Relaxed surfaces of NbPO5 (P212121)

Miller indices refer to the conventional cell with roughly a = 5.3 Å, b = 6.7 Å, c = 11.3 Å. A slab's termination, or an adsorbate's site, needn't be the most stable one. Unless it was free, the lattice is the bulk crystal's, which may come from another functional.

A (001) slab (4 Nb, 20 O and 4 P atoms), relaxed in r2SCAN:
28
Lattice="5.3192 0 0 0 6.6786 0 0 0 25.8272" pbc="T T F"
O 1.048 6 6.88
O 3.14 0.807 8.308
O 3.967 3.24 8.343
Nb 1.432 6.598 8.402
O 0.163 1.246 8.91
P 4.051 1.921 8.952
O 1.277 5.144 9.691
O 3.699 1.862 10.479
P 1.06 4.807 11.191
O 5.005 4.185 11.36
O 2.165 3.861 11.633
O 1.155 6.126 11.963
Nb 3.768 2.769 12.201
O 0.005 1.836 12.776
O 2.665 1.503 13.051
Nb 1.108 0.571 13.626
O 3.814 3.892 13.864
O 4.825 6.157 14.194
O 2.346 5.833 14.467
P 3.72 5.211 14.636
O 1.04 1.477 15.348
O 3.937 4.874 16.137
P 1.392 1.418 16.875
O 2.823 2.093 16.917
Nb 4.091 3.42 17.425
O 1.307 0.099 17.484
O 0.48 2.533 17.519
O 3.708 4.018 18.947

A (011) slab (8 Nb, 40 O and 8 P atoms), relaxed in r2SCAN with the first 20 atoms held:
56
Lattice="5.3192 0 0 0 13.1192 0 0 0 26.1266" pbc="T T F"
P 3.88 4.553 11.248
O 4.013 12.272 11.6
Nb 4.045 1.13 11.748
O 4.082 3.096 11.688
O 2.508 5.025 11.707
O 4.992 5.403 11.851
O 3.897 9.821 11.968
Nb 1.274 6.478 12.464
O 2.51 1.114 12.864
O 2.809 7.463 12.988
O 0.15 7.836 13.138
O 5.17 1.066 13.263
Nb 3.934 8.822 13.662
O 1.237 5.478 14.158
O 2.332 9.896 14.275
Nb 1.385 1.05 14.379
O 5.168 10.275 14.42
O 1.422 12.204 14.439
O 1.354 3.027 14.527
P 1.22 10.746 14.878
O 4.124 5.148 6.777
O 1.143 10.871 7.148
Nb 3.712 5.827 8.254
O 1.904 6.523 8.263
O 1.263 2.428 8.623
O 4.925 7.25 8.767
O 1.504 8.922 8.812
Nb 1.472 11.073 8.793
O 1.366 12.961 8.8
P 1.094 7.543 9.131
P 1.44 1.278 9.512
O 3.976 4.597 9.693
O 3.25 10.803 9.696
O 2.838 1.195 10.176
O 0.27 10.759 10.377
O 0.354 1.126 10.609
O 1.298 7.211 10.608
P 4.17 10.936 10.912
P 1.51 4.363 15.215
O 3.014 1.054 15.517
O 3.958 8.088 15.518
O 2.93 4.541 15.75
O 0.179 0.985 15.95
O 0.59 4.496 16.431
O 1.316 10.703 16.434
P 4.1 0.903 16.615
P 3.753 7.757 16.995
O 4.025 2.339 17.326
Nb 4.132 4.227 17.334
O 4.164 6.377 17.315
O 2.265 8.05 17.36
O 3.922 12.871 17.504
O 4.564 8.777 17.864
Nb 1.053 9.473 17.872
O 3.802 4.429 18.979
O 1.464 10.151 19.35

A (012) slab (12 Nb, 60 O and 12 P atoms), relaxed in r2SCAN with the first 34 atoms held:
84
Lattice="5.3192 0 0 0 17.4907 0 0 0 27.7344" pbc="T T F"
Nb 1.274 5.072 11.531
O 1.422 11.129 11.514
O 2.809 6.174 11.702
O 0.15 6.576 11.721
O 4.082 1.622 11.909
Nb 3.934 7.679 11.892
O 2.987 13.391 11.973
O 2.332 8.895 12.118
O 5.168 9.301 12.13
P 1.22 9.896 12.408
O 0.151 13.47 12.37
Nb 4.045 17.276 12.612
P 4.099 13.843 12.911
O 4.013 15.36 13.122
O 1.237 4.684 13.459
O 2.51 0.137 13.671
O 3.965 7.495 13.866
O 1.306 10.356 13.869
O 5.17 0.223 14.064
O 3.897 13.167 14.275
O 1.354 2.491 14.612
P 1.439 4.008 14.823
Nb 1.385 0.575 15.123
P 3.88 7.955 15.326
O 2.811 4.381 15.364
O 2.508 8.55 15.605
O 4.992 8.956 15.617
O 0.328 4.46 15.762
Nb 1.274 10.172 15.843
O 1.422 16.229 15.825
O 2.809 11.275 16.013
O 0.15 11.677 16.033
O 4.082 6.722 16.221
Nb 3.934 12.78 16.203
O 4.554 2.971 6.726
O 4.213 12.146 7.081
O 0.902 5.192 7.151
O 4.499 7.599 7.515
Nb 4.778 3.967 8.043
O 3.213 5.084 8.175
P 1.826 5.755 8.23
O 2.069 7.283 8.291
O 3.169 9.641 8.382
P 3.545 8.159 8.464
Nb 3.841 11.588 8.632
O 2.378 12.552 9.245
O 1.237 17.149 9.152
O 4.313 2.726 9.511
O 1.08 5.219 9.483
O 5.147 12.322 9.796
O 3.86 7.909 9.954
O 1.289 14.881 10.347
P 1.408 16.502 10.451
Nb 1.327 13.054 10.778
P 3.953 2.876 11.047
O 2.543 3.471 11.122
O 2.779 16.725 11.134
O 4.992 3.908 11.498
O 0.306 16.845 11.498
O 2.966 1.006 16.237
O 2.333 13.944 16.236
O 0.119 1.126 16.6
O 5.202 14.38 16.613
P 1.294 14.975 16.687
Nb 3.986 4.797 16.957
P 4.067 1.349 17.283
O 3.949 2.97 17.387
O 1.2 9.942 17.78
O 2.487 5.529 17.938
O 1.654 15.126 18.223
O 3.739 12.633 18.251
O 5.038 5.299 18.49
O 3.896 0.702 18.582
Nb 1.181 6.263 19.103
P 0.885 9.692 19.271
O 0.509 8.211 19.353
O 4.729 10.568 19.444
P 4.486 12.096 19.504
O 0.553 12.767 19.559
Nb 2.118 13.884 19.692
O 1.839 10.252 20.219
O 3.562 12.659 20.584
O 1.554 5.706 20.653
O 1.895 14.88 21.009
